Relaxed structures from a DFT study of these cases:
- isopropoxodimethylaluminium adsorbed on TiN(111), with a full layer of O in the places of the next N, and H on one O in three
- the reaction O-H* + AlMe2(OiPr) → O-AlMe2* + iPrOH (AlMe2(OiPr) = isopropoxodimethylaluminium) on TiN(111), with a full layer of O in the places of the next N, and H on one O in three
- the reaction O-H* + AlMe2(OiPr) → O-AlMe(OiPr)* + CH4 (AlMe2(OiPr) = isopropoxodimethylaluminium) on TiN(111), with a full layer of O in the places of the next N, and H on one O in three

They can include metastable forms and reference structures, such as a clean host or a free molecule. Learned potentials proposed many of the starting structures, and made any amorphous part.

A slab (AlC5H17N36O25Ti48), relaxed in r2SCAN+rVV10 with the first 48 atoms held:
132
Lattice="10.3475 0 0 -5.1737 8.9612 0 0 0 32.5" pbc="T T F"
O 1.725 0 6
O 6.898 0 6
O -0.862 1.494 6
O 4.312 1.494 6
O 1.725 2.987 6
O 6.898 2.987 6
O -0.862 4.481 6
O 4.312 4.481 6
O -3.449 5.974 6
O 1.725 5.974 6
O -0.862 7.468 6
O 4.312 7.468 6
Ti 3.449 0 6.95
Ti 8.623 0 6.95
Ti 0.862 1.494 6.95
Ti 6.036 1.494 6.95
Ti -1.725 2.987 6.95
Ti 3.449 2.987 6.95
Ti 0.862 4.481 6.95
Ti 6.036 4.481 6.95
Ti -1.725 5.974 6.95
Ti 3.449 5.974 6.95
Ti -4.312 7.468 6.95
Ti 0.862 7.468 6.95
N 0 0 8.17
N 5.174 0 8.17
N 2.587 1.494 8.17
N 7.761 1.494 8.17
N 0 2.987 8.17
N 5.174 2.987 8.17
N -2.587 4.481 8.17
N 2.587 4.481 8.17
N 0 5.974 8.17
N 5.174 5.974 8.17
N -2.587 7.468 8.17
N 2.587 7.468 8.17
Ti 1.725 0 9.389
Ti 6.898 0 9.389
Ti -0.862 1.494 9.389
Ti 4.312 1.494 9.389
Ti 1.725 2.987 9.389
Ti 6.898 2.987 9.389
Ti -0.862 4.481 9.389
Ti 4.312 4.481 9.389
Ti -3.449 5.974 9.389
Ti 1.725 5.974 9.389
Ti -0.862 7.468 9.389
Ti 4.312 7.468 9.389
N 0.863 1.499 10.614
N 6.035 1.493 10.611
N -1.719 2.985 10.614
N 3.452 2.988 10.614
N 0.86 4.48 10.612
N 6.033 4.473 10.614
N -1.73 5.976 10.611
N 3.447 5.977 10.61
N -4.308 7.468 10.613
N 0.864 7.469 10.611
N -1.727 8.957 10.613
N 3.451 8.959 10.61
Ti 0.004 0.006 11.829
Ti 5.167 0.002 11.828
Ti 2.593 1.49 11.843
Ti 7.757 1.493 11.832
Ti 0.005 2.993 11.846
Ti 2.587 4.477 11.831
Ti 7.761 4.477 11.834
Ti -0.008 5.981 11.833
Ti 5.174 5.969 11.825
Ti 2.584 7.471 11.85
Ti 5.179 2.971 11.852
Ti -2.587 7.469 11.857
N -0.861 1.495 13.072
N 4.316 1.503 13.07
N 1.708 2.984 13.071
N 6.886 2.991 13.062
N -0.857 4.464 13.068
N 4.31 4.48 13.071
N -3.441 5.984 13.065
N 1.735 5.972 13.052
N -0.867 7.469 13.069
N 4.302 7.464 13.059
N -3.445 8.95 13.065
N 1.728 8.956 13.054
Ti 3.467 0.054 14.225
Ti 6.082 1.452 14.218
Ti 3.368 2.991 14.249
Ti 6.07 4.555 14.248
Ti -1.682 5.902 14.249
Ti 0.846 7.435 14.222
Ti 5.957 7.465 14.247
Ti 8.64 0.021 14.276
Ti 0.909 1.419 14.256
Ti 8.537 2.97 14.252
Ti 0.896 4.552 14.251
Ti 3.456 5.957 14.301
O 10.342 0 15.268
O 2.595 1.491 15.275
O 7.759 1.479 15.274
O 2.586 4.482 15.266
O 7.758 4.476 15.262
O -0.002 5.979 15.267
O 5.167 5.971 15.264
O 2.586 7.469 15.284
O -0.001 2.983 15.382
O 5.174 2.996 15.35
O -2.595 7.46 15.356
O 0.015 8.955 15.433
H 0.006 2.992 16.344
H 5.195 2.952 16.317
H -2.537 7.465 16.323
H 2.11 7.775 16.58
Al 0.051 8.953 17.258
H 9.157 0.4 17.515
O 1.662 8.056 17.48
H -1.366 6.801 17.726
H 6.229 2.383 17.76
H 4.451 2.371 17.957
H -2.363 8.264 17.994
C 5.37 1.782 18.081
C -1.353 7.84 18.077
H 3.271 7.12 18.294
C 8.701 0.279 18.499
C 2.663 7.998 18.536
H 8.106 1.166 18.726
H 9.498 0.193 19.241
H 5.479 1.677 19.167
H -1.169 7.783 19.156
H 1.341 6.885 19.824
C 1.959 7.783 19.856
H 1.327 8.638 20.102
H 2.697 7.67 20.651

A slab (AlC5H17N36O25Ti48), relaxed in r2SCAN+rVV10 with the first 48 atoms held:
132
Lattice="10.3475 0 0 -5.1737 8.9612 0 0 0 32.5" pbc="T T F"
O 1.725 0 6
O 6.898 0 6
O -0.862 1.494 6
O 4.312 1.494 6
O 1.725 2.987 6
O 6.898 2.987 6
O -0.862 4.481 6
O 4.312 4.481 6
O -3.449 5.974 6
O 1.725 5.974 6
O -0.862 7.468 6
O 4.312 7.468 6
Ti 3.449 0 6.95
Ti 8.623 0 6.95
Ti 0.862 1.494 6.95
Ti 6.036 1.494 6.95
Ti -1.725 2.987 6.95
Ti 3.449 2.987 6.95
Ti 0.862 4.481 6.95
Ti 6.036 4.481 6.95
Ti -1.725 5.974 6.95
Ti 3.449 5.974 6.95
Ti -4.312 7.468 6.95
Ti 0.862 7.468 6.95
N 0 0 8.17
N 5.174 0 8.17
N 2.587 1.494 8.17
N 7.761 1.494 8.17
N 0 2.987 8.17
N 5.174 2.987 8.17
N -2.587 4.481 8.17
N 2.587 4.481 8.17
N 0 5.974 8.17
N 5.174 5.974 8.17
N -2.587 7.468 8.17
N 2.587 7.468 8.17
Ti 1.725 0 9.389
Ti 6.898 0 9.389
Ti -0.862 1.494 9.389
Ti 4.312 1.494 9.389
Ti 1.725 2.987 9.389
Ti 6.898 2.987 9.389
Ti -0.862 4.481 9.389
Ti 4.312 4.481 9.389
Ti -3.449 5.974 9.389
Ti 1.725 5.974 9.389
Ti -0.862 7.468 9.389
Ti 4.312 7.468 9.389
N 0.859 1.496 10.614
N 6.034 1.496 10.613
N -1.718 2.988 10.614
N 3.454 2.986 10.613
N 0.863 4.48 10.612
N 6.036 4.475 10.612
N -1.727 5.979 10.614
N 3.447 5.974 10.611
N -4.311 7.466 10.613
N 0.863 7.469 10.611
N -1.73 8.958 10.614
N 3.447 8.958 10.611
Ti 0.002 -0.001 11.833
Ti 2.583 1.499 11.845
Ti 7.762 1.497 11.826
Ti -2.586 4.48 11.838
Ti 2.588 4.471 11.826
Ti -0.001 5.971 11.833
Ti 5.17 5.965 11.836
Ti -2.596 7.47 11.845
Ti -0.008 8.96 11.829
Ti 0.011 2.999 11.853
Ti 5.173 2.987 11.856
Ti 2.584 7.464 11.852
N 4.317 1.501 13.064
N 9.485 1.493 13.071
N 1.711 2.985 13.069
N 6.884 2.988 13.067
N -0.862 4.466 13.063
N 4.311 4.475 13.07
N -3.439 5.985 13.069
N 1.724 5.977 13.056
N -0.866 7.467 13.073
N 4.306 7.475 13.051
N -3.44 8.948 13.072
N 1.728 8.952 13.059
Ti 6.078 1.424 14.246
Ti 3.39 2.973 14.222
Ti 0.871 4.538 14.218
Ti 3.484 5.976 14.224
Ti 8.63 0.012 14.292
Ti 3.488 0.076 14.257
Ti 0.897 1.42 14.251
Ti 8.54 2.977 14.25
Ti 6.076 4.552 14.25
Ti -1.67 5.906 14.253
Ti 0.832 7.473 14.284
Ti 5.955 7.461 14.25
O 2.583 1.5 15.276
O 7.763 1.486 15.267
O -2.586 4.48 15.264
O 0.011 5.976 15.272
O 5.167 5.969 15.271
O 2.582 7.466 15.281
O -0.001 8.957 15.268
O 5.168 8.958 15.269
O -0.009 2.981 15.356
O 5.18 2.979 15.356
O 2.582 4.489 15.428
O -2.588 7.466 15.382
H 0.023 3.03 16.322
H 5.147 3.011 16.323
H -2.588 7.461 16.345
H 2.536 6.908 16.592
Al 2.579 4.516 17.25
O 2.525 6.353 17.473
H 4.525 8.164 17.545
H 7.282 0.028 17.693
H 5.16 4.318 17.725
H 0.015 4.301 17.758
H 0.826 2.729 18.034
H 4.339 2.761 18.034
C 0.941 3.819 18.095
C 4.237 3.853 18.09
H 4.999 6.698 18.419
C 4.367 7.586 18.458
C 2.907 7.202 18.591
C 1.976 8.398 18.602
H 0.935 8.077 18.656
H 0.999 4.029 19.171
H 4.207 4.067 19.166
H 4.67 8.196 19.312
H 7.366 0.076 19.46
H 2.75 6.586 19.481

A slab (AlC5H17N36O25Ti48), relaxed in r2SCAN+rVV10 with the first 48 atoms held:
132
Lattice="10.3475 0 0 -5.1737 8.9612 0 0 0 32.5" pbc="T T F"
O 1.725 0 6
O 6.898 0 6
O -0.862 1.494 6
O 4.312 1.494 6
O 1.725 2.987 6
O 6.898 2.987 6
O -0.862 4.481 6
O 4.312 4.481 6
O -3.449 5.974 6
O 1.725 5.974 6
O -0.862 7.468 6
O 4.312 7.468 6
Ti 3.449 0 6.95
Ti 8.623 0 6.95
Ti 0.862 1.494 6.95
Ti 6.036 1.494 6.95
Ti -1.725 2.987 6.95
Ti 3.449 2.987 6.95
Ti 0.862 4.481 6.95
Ti 6.036 4.481 6.95
Ti -1.725 5.974 6.95
Ti 3.449 5.974 6.95
Ti -4.312 7.468 6.95
Ti 0.862 7.468 6.95
N 0 0 8.17
N 5.174 0 8.17
N 2.587 1.494 8.17
N 7.761 1.494 8.17
N 0 2.987 8.17
N 5.174 2.987 8.17
N -2.587 4.481 8.17
N 2.587 4.481 8.17
N 0 5.974 8.17
N 5.174 5.974 8.17
N -2.587 7.468 8.17
N 2.587 7.468 8.17
Ti 1.725 0 9.389
Ti 6.898 0 9.389
Ti -0.862 1.494 9.389
Ti 4.312 1.494 9.389
Ti 1.725 2.987 9.389
Ti 6.898 2.987 9.389
Ti -0.862 4.481 9.389
Ti 4.312 4.481 9.389
Ti -3.449 5.974 9.389
Ti 1.725 5.974 9.389
Ti -0.862 7.468 9.389
Ti 4.312 7.468 9.389
N 0.859 1.497 10.612
N 6.035 1.496 10.614
N -1.72 2.986 10.614
N 3.454 2.986 10.611
N 0.859 4.476 10.613
N 6.034 4.477 10.611
N -1.727 5.976 10.612
N 3.447 5.978 10.612
N -4.307 7.467 10.612
N 0.866 7.468 10.613
N -1.726 8.957 10.612
N 3.446 8.957 10.612
Ti 2.584 1.493 11.833
Ti 7.76 1.492 11.838
Ti 2.587 4.479 11.831
Ti 7.759 4.476 11.834
Ti -0.002 5.972 11.832
Ti 5.171 5.974 11.833
Ti 0 8.96 11.834
Ti 5.172 8.959 11.833
Ti 0.001 2.987 11.852
Ti 5.175 2.988 11.851
Ti -2.586 7.468 11.851
Ti 2.589 7.468 11.851
N -0.856 1.501 13.07
N 4.317 1.501 13.067
N 1.711 2.986 13.065
N 6.885 2.985 13.069
N -0.858 4.468 13.067
N 4.319 4.47 13.065
N -3.443 5.981 13.065
N 1.729 5.983 13.064
N -0.875 7.467 13.068
N 4.297 7.468 13.067
N 1.731 8.95 13.07
N -3.442 8.951 13.066
Ti 3.37 2.987 14.239
Ti 8.542 2.986 14.249
Ti 0.902 4.548 14.243
Ti 3.491 5.905 14.243
Ti 0.78 7.466 14.249
Ti 5.96 7.467 14.242
Ti 3.489 0.07 14.258
Ti 8.664 0.066 14.255
Ti 0.903 1.42 14.25
Ti 6.078 1.423 14.253
Ti 6.078 4.548 14.251
Ti -1.683 5.904 14.252
O 2.587 1.495 15.271
O 7.761 1.491 15.272
O 2.585 4.479 15.263
O 7.758 4.482 15.273
O 0.003 5.969 15.269
O 5.175 5.971 15.268
O -0.001 8.959 15.269
O 5.175 8.957 15.273
O 0.001 2.987 15.383
O 5.167 2.987 15.381
O -2.584 7.468 15.361
O 2.586 7.461 15.382
H -0.003 2.99 16.345
H 5.123 2.981 16.344
H -2.656 7.433 16.329
H 2.556 7.428 16.345
H 1.694 5.53 17.449
H 3.074 3.328 17.493
H 4.176 5.558 17.509
H -3.457 6.093 17.59
H -4.148 7.719 17.657
C -3.582 6.974 18.23
H 4.592 3.292 18.436
C 3.576 3.7 18.389
C 3.619 5.22 18.397
C 2.223 5.821 18.359
H 2.276 6.914 18.414
H -2.601 7.385 18.483
H 1.648 5.487 19.226
H 3.043 3.336 19.27
O 4.275 5.657 19.578
Al 5.736 6.483 19.816
C 6.245 6.881 21.643
H -4.025 7.96 21.808
H -3.119 6.467 21.885
H 5.529 6.486 22.365

A slab (AlC5H17N36O25Ti48), relaxed in r2SCAN+rVV10 with the first 48 atoms held:
132
Lattice="10.3475 0 0 -5.1737 8.9612 0 0 0 32.5" pbc="T T F"
O 1.725 0 6
O 6.898 0 6
O -0.862 1.494 6
O 4.312 1.494 6
O 1.725 2.987 6
O 6.898 2.987 6
O -0.862 4.481 6
O 4.312 4.481 6
O -3.449 5.974 6
O 1.725 5.974 6
O -0.862 7.468 6
O 4.312 7.468 6
Ti 3.449 0 6.95
Ti 8.623 0 6.95
Ti 0.862 1.494 6.95
Ti 6.036 1.494 6.95
Ti -1.725 2.987 6.95
Ti 3.449 2.987 6.95
Ti 0.862 4.481 6.95
Ti 6.036 4.481 6.95
Ti -1.725 5.974 6.95
Ti 3.449 5.974 6.95
Ti -4.312 7.468 6.95
Ti 0.862 7.468 6.95
N 0 0 8.17
N 5.174 0 8.17
N 2.587 1.494 8.17
N 7.761 1.494 8.17
N 0 2.987 8.17
N 5.174 2.987 8.17
N -2.587 4.481 8.17
N 2.587 4.481 8.17
N 0 5.974 8.17
N 5.174 5.974 8.17
N -2.587 7.468 8.17
N 2.587 7.468 8.17
Ti 1.725 0 9.389
Ti 6.898 0 9.389
Ti -0.862 1.494 9.389
Ti 4.312 1.494 9.389
Ti 1.725 2.987 9.389
Ti 6.898 2.987 9.389
Ti -0.862 4.481 9.389
Ti 4.312 4.481 9.389
Ti -3.449 5.974 9.389
Ti 1.725 5.974 9.389
Ti -0.862 7.468 9.389
Ti 4.312 7.468 9.389
N 0.86 1.493 10.613
N 6.033 1.499 10.614
N -1.72 2.988 10.614
N 3.453 2.985 10.614
N 0.863 4.474 10.614
N 6.035 4.48 10.612
N -1.723 5.975 10.611
N 3.447 5.978 10.614
N -4.31 7.465 10.61
N 0.865 7.467 10.613
N -1.727 8.958 10.61
N 3.444 8.959 10.612
Ti 5.175 0.003 11.826
Ti 2.586 1.495 11.833
Ti 7.759 1.494 11.838
Ti 0.007 2.981 11.846
Ti 2.593 4.48 11.845
Ti 7.758 4.477 11.833
Ti 0.003 5.966 11.831
Ti 5.166 5.972 11.827
Ti 5.168 8.952 11.835
Ti 5.178 3.002 11.853
Ti -2.589 7.463 11.851
Ti 2.587 7.467 11.856
N 1.735 -0.001 13.052
N -0.857 1.507 13.069
N 4.31 1.492 13.072
N 1.708 2.988 13.072
N 6.885 2.98 13.063
N -0.861 4.476 13.072
N 4.316 4.468 13.069
N -3.447 5.976 13.055
N 1.729 5.983 13.064
N -0.872 7.468 13.059
N 4.306 7.465 13.07
N 1.732 8.948 13.067
Ti 6.069 1.416 14.249
Ti 6.082 4.517 14.217
Ti 3.466 5.916 14.222
Ti -4.326 7.499 14.223
Ti 0.782 7.469 14.247
Ti 3.455 0.013 14.297
Ti 8.665 0.069 14.251
Ti 0.897 1.419 14.253
Ti 3.367 2.979 14.251
Ti 8.536 3 14.253
Ti 0.909 4.551 14.256
Ti -1.707 5.951 14.277
O 2.587 1.487 15.268
O 7.759 1.494 15.264
O -2.589 4.491 15.274
O 2.595 4.48 15.276
O -0.004 5.97 15.268
O -2.585 7.461 15.282
O -0.008 8.959 15.268
O 5.172 8.951 15.269
O -0.002 2.987 15.382
O 5.172 2.976 15.355
O 5.185 5.973 15.427
O 2.578 7.47 15.357
H -0.004 2.985 16.345
H 5.192 3.02 16.321
H 2.633 7.46 16.324
H -3.052 7.168 16.597
Al 5.219 5.967 17.247
O -3.532 6.875 17.473
H -0.984 5.981 17.575
H 6.292 3.609 17.743
H 3.799 8.111 17.736
H -1.395 8.491 17.723
H 2.813 6.645 18.033
H 4.532 3.579 18.051
C 5.438 4.199 18.095
C 3.823 7.073 18.09
H -2.058 4.866 18.439
C -1.58 5.845 18.481
H 2.394 0.137 18.648
C -2.615 6.946 18.599
C -2.004 8.333 18.617
H 5.613 4.349 19.168
H 4.033 7.137 19.165
H -0.911 5.873 19.344
H -3.241 6.793 19.483
H -1.36 8.447 19.491

A slab (AlC5H17N36O25Ti48), relaxed in r2SCAN+rVV10 with the first 48 atoms held:
132
Lattice="10.3475 0 0 -5.1737 8.9612 0 0 0 32.5" pbc="T T F"
O 1.725 0 6
O 6.898 0 6
O -0.862 1.494 6
O 4.312 1.494 6
O 1.725 2.987 6
O 6.898 2.987 6
O -0.862 4.481 6
O 4.312 4.481 6
O -3.449 5.974 6
O 1.725 5.974 6
O -0.862 7.468 6
O 4.312 7.468 6
Ti 3.449 0 6.95
Ti 8.623 0 6.95
Ti 0.862 1.494 6.95
Ti 6.036 1.494 6.95
Ti -1.725 2.987 6.95
Ti 3.449 2.987 6.95
Ti 0.862 4.481 6.95
Ti 6.036 4.481 6.95
Ti -1.725 5.974 6.95
Ti 3.449 5.974 6.95
Ti -4.312 7.468 6.95
Ti 0.862 7.468 6.95
N 0 0 8.17
N 5.174 0 8.17
N 2.587 1.494 8.17
N 7.761 1.494 8.17
N 0 2.987 8.17
N 5.174 2.987 8.17
N -2.587 4.481 8.17
N 2.587 4.481 8.17
N 0 5.974 8.17
N 5.174 5.974 8.17
N -2.587 7.468 8.17
N 2.587 7.468 8.17
Ti 1.725 0 9.389
Ti 6.898 0 9.389
Ti -0.862 1.494 9.389
Ti 4.312 1.494 9.389
Ti 1.725 2.987 9.389
Ti 6.898 2.987 9.389
Ti -0.862 4.481 9.389
Ti 4.312 4.481 9.389
Ti -3.449 5.974 9.389
Ti 1.725 5.974 9.389
Ti -0.862 7.468 9.389
Ti 4.312 7.468 9.389
N 3.447 -0.001 10.611
N 0.863 1.494 10.612
N 6.036 1.498 10.612
N -1.718 2.986 10.614
N 3.454 2.987 10.613
N 0.859 4.478 10.614
N 6.034 4.477 10.613
N -1.726 5.977 10.611
N 3.443 5.976 10.615
N 0.863 7.469 10.612
N 6.037 7.465 10.61
N 3.447 8.956 10.614
Ti 0 0.001 11.833
Ti 5.17 0.007 11.835
Ti 2.587 1.5 11.827
Ti 7.761 1.492 11.837
Ti 2.584 4.472 11.844
Ti 7.763 4.474 11.825
Ti 0.002 5.973 11.833
Ti 5.165 5.973 11.829
Ti 2.578 7.466 11.845
Ti 0.012 2.975 11.852
Ti 5.173 2.988 11.856
Ti -2.59 7.471 11.851
N -0.862 1.505 13.062
N 4.311 1.497 13.07
N 1.712 2.988 13.069
N 6.884 2.984 13.067
N -0.863 4.479 13.071
N 4.318 4.47 13.064
N -3.446 5.98 13.059
N 1.733 5.984 13.071
N -0.868 7.457 13.051
N 4.308 7.466 13.073
N 1.734 8.947 13.069
N -3.449 8.954 13.055
Ti 0.872 1.433 14.216
Ti 6.075 1.419 14.25
Ti 3.39 2.999 14.221
Ti 6.077 4.546 14.247
Ti -1.691 8.954 14.223
Ti 8.677 0.065 14.254
Ti 8.539 2.994 14.251
Ti 0.898 4.551 14.253
Ti 3.488 5.896 14.255
Ti -1.716 5.959 14.293
Ti 0.781 7.473 14.25
Ti 6.004 7.461 14.285
O 5.166 0.001 15.271
O 7.762 1.49 15.264
O -2.585 4.484 15.266
O 2.582 4.47 15.276
O -0.005 5.972 15.27
O 5.173 5.975 15.267
O -2.592 7.465 15.282
O -5.164 8.955 15.273
O 2.581 1.482 15.427
O -0.009 2.989 15.356
O 5.18 2.991 15.356
O 2.586 7.465 15.382
H 0.025 2.935 16.322
H 5.147 2.959 16.322
H 2.587 7.466 16.345
H -2.633 8.024 16.594
Al 2.577 1.458 17.248
O -2.642 8.582 17.472
H -0.646 6.762 17.553
H 5.155 1.664 17.731
H -3.066 5.948 17.711
H 0.01 1.657 17.75
H 0.811 3.232 18.04
H 4.33 3.221 18.029
C 0.933 2.142 18.092
C 4.23 2.128 18.091
H -0.168 8.236 18.411
C -0.801 7.35 18.462
C -3.195 6.547 18.617
C -2.26 7.739 18.594
H 6.113 6.872 18.67
H 0.991 1.924 19.166
H 4.196 1.92 19.167
H -0.497 6.748 19.32
H -2.978 5.913 19.478
H -2.413 8.362 19.481

A slab (AlC5H17N36O25Ti48), relaxed in r2SCAN+rVV10 with the first 48 atoms held:
132
Lattice="10.3475 0 0 -5.1737 8.9612 0 0 0 32.5" pbc="T T F"
O 1.725 0 6
O 6.898 0 6
O -0.862 1.494 6
O 4.312 1.494 6
O 1.725 2.987 6
O 6.898 2.987 6
O -0.862 4.481 6
O 4.312 4.481 6
O -3.449 5.974 6
O 1.725 5.974 6
O -0.862 7.468 6
O 4.312 7.468 6
Ti 3.449 0 6.95
Ti 8.623 0 6.95
Ti 0.862 1.494 6.95
Ti 6.036 1.494 6.95
Ti -1.725 2.987 6.95
Ti 3.449 2.987 6.95
Ti 0.862 4.481 6.95
Ti 6.036 4.481 6.95
Ti -1.725 5.974 6.95
Ti 3.449 5.974 6.95
Ti -4.312 7.468 6.95
Ti 0.862 7.468 6.95
N 0 0 8.17
N 5.174 0 8.17
N 2.587 1.494 8.17
N 7.761 1.494 8.17
N 0 2.987 8.17
N 5.174 2.987 8.17
N -2.587 4.481 8.17
N 2.587 4.481 8.17
N 0 5.974 8.17
N 5.174 5.974 8.17
N -2.587 7.468 8.17
N 2.587 7.468 8.17
Ti 1.725 0 9.389
Ti 6.898 0 9.389
Ti -0.862 1.494 9.389
Ti 4.312 1.494 9.389
Ti 1.725 2.987 9.389
Ti 6.898 2.987 9.389
Ti -0.862 4.481 9.389
Ti 4.312 4.481 9.389
Ti -3.449 5.974 9.389
Ti 1.725 5.974 9.389
Ti -0.862 7.468 9.389
Ti 4.312 7.468 9.389
N 0.86 1.496 10.614
N 6.033 1.496 10.614
N -1.72 2.986 10.613
N 3.456 2.988 10.614
N 0.863 4.475 10.611
N 6.036 4.479 10.612
N -1.727 5.974 10.611
N 3.447 5.979 10.614
N -4.311 7.47 10.61
N 0.863 7.465 10.613
N -1.726 8.957 10.61
N 3.444 8.959 10.614
Ti 5.176 0.001 11.833
Ti 2.588 1.496 11.826
Ti 7.756 1.499 11.845
Ti 2.588 4.48 11.837
Ti 7.762 4.471 11.826
Ti -0.004 5.964 11.837
Ti 5.172 5.971 11.833
Ti 2.578 7.47 11.846
Ti 5.166 8.959 11.83
Ti -0.001 2.987 11.855
Ti 5.185 2.998 11.853
Ti -2.59 7.464 11.851
N -0.856 1.501 13.063
N 4.311 1.492 13.072
N 1.71 2.987 13.067
N 6.885 2.985 13.069
N -0.863 4.475 13.07
N 4.311 4.466 13.063
N -3.449 5.977 13.055
N 1.735 5.985 13.069
N -0.867 7.476 13.05
N 4.307 7.467 13.074
N 1.734 8.948 13.071
N -3.445 8.952 13.059
Ti 0.903 1.423 14.247
Ti 3.366 2.976 14.25
Ti 8.564 2.973 14.221
Ti 6.045 4.538 14.217
Ti 0.901 4.551 14.25
Ti -1.69 5.977 14.222
Ti 3.457 0.011 14.293
Ti 8.661 0.076 14.257
Ti 6.071 1.42 14.251
Ti 3.503 5.905 14.254
Ti 0.782 7.461 14.25
Ti 6.005 7.473 14.283
O 2.589 1.485 15.267
O 7.757 1.501 15.276
O 2.587 4.479 15.264
O -0.008 5.969 15.271
O 5.184 5.976 15.272
O -2.592 7.466 15.28
O -0.006 8.959 15.27
O 5.173 8.956 15.269
O 0.007 2.979 15.356
O 5.164 2.982 15.356
O -2.591 4.489 15.425
O 2.586 7.467 15.383
H -0.026 3.013 16.322
H 5.196 3.029 16.322
H 2.583 7.467 16.346
H -2.64 6.91 16.586
Al -2.592 4.516 17.246
O -2.661 6.349 17.464
H -0.715 8.229 17.607
H 2.015 0.007 17.712
H -0.011 4.338 17.718
H 5.195 4.292 17.765
H 6.015 2.722 18.026
H -0.817 2.774 18.033
C 6.124 3.812 18.096
C -0.929 3.866 18.086
H -0.22 6.742 18.431
C -0.871 7.614 18.498
C -2.323 7.192 18.599
H -4.319 8.008 18.642
C -3.288 8.36 18.611
H 6.184 4.013 19.173
H -0.96 4.082 19.161
H -0.592 8.197 19.378
H 2.068 0.032 19.482
H -2.478 6.559 19.478

A slab (AlC5H17N36O25Ti48), relaxed in r2SCAN+rVV10 with the first 48 atoms held:
132
Lattice="10.3475 0 0 -5.1737 8.9612 0 0 0 32.5" pbc="T T F"
O 1.725 0 6
O 6.898 0 6
O -0.862 1.494 6
O 4.312 1.494 6
O 1.725 2.987 6
O 6.898 2.987 6
O -0.862 4.481 6
O 4.312 4.481 6
O -3.449 5.974 6
O 1.725 5.974 6
O -0.862 7.468 6
O 4.312 7.468 6
Ti 3.449 0 6.95
Ti 8.623 0 6.95
Ti 0.862 1.494 6.95
Ti 6.036 1.494 6.95
Ti -1.725 2.987 6.95
Ti 3.449 2.987 6.95
Ti 0.862 4.481 6.95
Ti 6.036 4.481 6.95
Ti -1.725 5.974 6.95
Ti 3.449 5.974 6.95
Ti -4.312 7.468 6.95
Ti 0.862 7.468 6.95
N 0 0 8.17
N 5.174 0 8.17
N 2.587 1.494 8.17
N 7.761 1.494 8.17
N 0 2.987 8.17
N 5.174 2.987 8.17
N -2.587 4.481 8.17
N 2.587 4.481 8.17
N 0 5.974 8.17
N 5.174 5.974 8.17
N -2.587 7.468 8.17
N 2.587 7.468 8.17
Ti 1.725 0 9.389
Ti 6.898 0 9.389
Ti -0.862 1.494 9.389
Ti 4.312 1.494 9.389
Ti 1.725 2.987 9.389
Ti 6.898 2.987 9.389
Ti -0.862 4.481 9.389
Ti 4.312 4.481 9.389
Ti -3.449 5.974 9.389
Ti 1.725 5.974 9.389
Ti -0.862 7.468 9.389
Ti 4.312 7.468 9.389
N 8.621 0 10.613
N 0.86 1.496 10.611
N 6.031 1.495 10.612
N -1.723 2.988 10.611
N 3.452 2.987 10.613
N 0.864 4.478 10.609
N 6.033 4.476 10.613
N -1.725 5.973 10.612
N 3.45 5.98 10.614
N -4.308 7.469 10.614
N 0.867 7.466 10.614
N -1.728 8.954 10.613
Ti 2.588 1.488 11.826
Ti 7.752 1.5 11.835
Ti 2.589 4.486 11.829
Ti 7.753 4.482 11.827
Ti -0.002 5.974 11.833
Ti 5.18 5.972 11.844
Ti 2.592 7.473 11.846
Ti 0 8.958 11.836
Ti 5.174 8.957 11.833
Ti -0.002 2.991 11.85
Ti 5.174 2.988 11.856
Ti -2.581 7.452 11.852
N -0.852 1.491 13.051
N 4.32 1.503 13.065
N 1.714 2.984 13.059
N 6.893 2.988 13.07
N -0.86 4.476 13.054
N 4.316 4.47 13.063
N -3.445 5.984 13.069
N 1.726 5.975 13.073
N -0.874 7.472 13.062
N 4.295 7.464 13.072
N 1.73 8.944 13.069
N -3.45 8.96 13.072
Ti 3.482 0.075 14.249
Ti 6.078 1.42 14.249
Ti 3.37 2.983 14.242
Ti 8.609 2.954 14.223
Ti 6.053 4.535 14.222
Ti -1.678 5.933 14.217
Ti 8.657 0.072 14.252
Ti 0.868 1.48 14.301
Ti 0.877 4.5 14.277
Ti 3.495 5.898 14.256
Ti 0.777 7.451 14.252
Ti 5.954 7.472 14.251
O -0.001 0.001 15.268
O 2.581 1.492 15.265
O 7.758 1.499 15.269
O -0.004 2.99 15.285
O 2.582 4.479 15.268
O -0.003 5.959 15.277
O 5.182 5.97 15.275
O -0.003 8.956 15.263
O 5.163 2.979 15.354
O -2.574 4.476 15.429
O -2.587 7.476 15.353
O 2.586 7.465 15.381
H 5.21 2.987 16.321
H -2.558 7.433 16.319
H 2.589 7.475 16.343
H -0.453 3.276 16.628
Al -2.525 4.478 17.248
H 1.773 3.386 17.314
O -0.922 3.562 17.509
H 6.362 2.365 17.745
H -1.403 6.817 17.719
H 5.393 3.855 17.969
H -3.164 6.888 18.014
C 6.391 3.409 18.078
C -2.271 6.252 18.08
H 1.11 1.98 18.164
C 1.321 3.048 18.247
C 0.056 3.816 18.564
H 0.257 4.892 18.555
H 2.045 3.196 19.05
H 6.556 3.365 19.161
H -2.11 6.127 19.157
H -0.793 2.341 19.875
C -0.568 3.409 19.88
H -1.491 3.957 20.072
H 0.125 3.617 20.697
